Relaxed surfaces of Co7Pt3 (C2/m)

Miller indices refer to the conventional cell with roughly a = 13.3 Å, b = 3.7 Å, c = 5.2 Å, beta = 101.6°. A slab's termination, or an adsorbate's site, needn't be the most stable one. Unless it was free, the lattice is the bulk crystal's, which may come from another functional.

A (11-2) slab (35 Co and 15 Pt atoms, net moment 75 μB), relaxed in r2SCAN:
50
Lattice="6.8937 0 0 3.0846 8.4925 0 0 0 22.792" pbc="T T F"
Pt 3.367 1.981 7.091
Pt 5.444 3.713 7.09
Pt 9.397 7.091 7.112
Co 5.824 1.136 7.249
Co 4.955 6.311 7.238
Co 1.446 0.252 7.286
Co 7.858 2.884 7.266
Co 2.856 4.527 7.266
Co 7.434 5.372 7.272
Co 6.958 7.984 7.262
Co 2.856 0.659 9.221
Co 4.831 2.295 9.209
Co 2.409 3.157 9.249
Co 6.91 4.031 9.232
Co 8.862 5.71 9.242
Co 8.43 8.253 9.217
Pt 7.292 1.484 9.302
Pt 4.386 4.847 9.305
Pt 6.461 6.595 9.292
Co 3.896 7.424 9.276
Pt 4.388 0.928 11.319
Co 6.78 0.075 11.396
Co 1.817 1.777 11.406
Co 6.324 2.632 11.407
Co 3.885 3.481 11.364
Pt 8.322 4.322 11.396
Co 5.866 5.163 11.428
Co 3.427 6.011 11.385
Co 7.935 6.867 11.386
Pt 5.363 7.716 11.473
Co 5.855 1.219 13.516
Pt 3.29 2.049 13.5
Co 7.783 2.934 13.55
Pt 5.365 3.796 13.487
Co 7.342 5.487 13.543
Pt 9.353 7.159 13.49
Co 1.322 0.39 13.575
Co 2.841 4.612 13.56
Co 4.92 6.348 13.583
Co 6.895 7.984 13.571
Co 2.793 0.659 15.53
Co 2.317 3.271 15.52
Co 6.895 4.116 15.526
Co 8.787 5.759 15.526
Co 3.927 7.507 15.543
Co 8.306 8.392 15.506
Co 4.796 2.332 15.554
Pt 7.248 1.552 15.68
Pt 4.307 4.93 15.702
Pt 6.385 6.663 15.701

A (11-2) slab with CO added as an adsorbate (1 C, 35 Co, 1 O and 15 Pt atoms, net moment 74 μB), relaxed in r2SCAN with the first 30 atoms held:
52
Lattice="6.8937 0 0 3.0846 8.4925 0 0 0 22.792" pbc="T T F"
Pt 3.367 1.981 5.841
Pt 5.444 3.713 5.84
Pt 9.397 7.091 5.862
Co 1.446 0.252 6.036
Co 5.824 1.136 5.999
Co 7.858 2.884 6.016
Co 2.856 4.527 6.016
Co 7.434 5.372 6.022
Co 4.955 6.311 5.988
Co 6.958 7.984 6.012
Co 2.856 0.659 7.971
Co 4.831 2.295 7.959
Co 2.409 3.157 7.999
Co 6.91 4.031 7.982
Co 8.862 5.71 7.992
Pt 6.461 6.595 8.042
Co 3.896 7.424 8.026
Co 8.43 8.253 7.967
Pt 7.292 1.484 8.052
Pt 4.386 4.847 8.055
Co 6.78 0.075 10.146
Pt 4.388 0.928 10.069
Co 3.885 3.481 10.114
Pt 8.322 4.322 10.146
Co 3.427 6.011 10.135
Co 7.935 6.867 10.136
Co 1.817 1.777 10.156
Co 6.324 2.632 10.157
Co 5.866 5.163 10.178
Pt 5.363 7.716 10.223
Co 5.862 1.22 12.248
Pt 5.368 3.782 12.246
Pt 9.352 7.166 12.237
Co 1.329 0.399 12.323
Pt 3.309 2.047 12.253
Co 7.791 2.928 12.285
Co 2.859 4.615 12.295
Co 7.338 5.486 12.285
Co 4.918 6.333 12.331
Co 6.894 7.981 12.311
Co 8.3 8.407 14.248
Co 2.769 0.649 14.274
Co 2.312 3.28 14.255
Co 6.902 4.122 14.266
Co 8.783 5.755 14.261
Co 3.93 7.506 14.281
Pt 7.245 1.554 14.412
Co 4.749 2.335 14.4
Pt 6.39 6.664 14.444
Pt 4.304 4.953 14.451
C 4.781 2.248 16.138
O 4.784 2.205 17.286
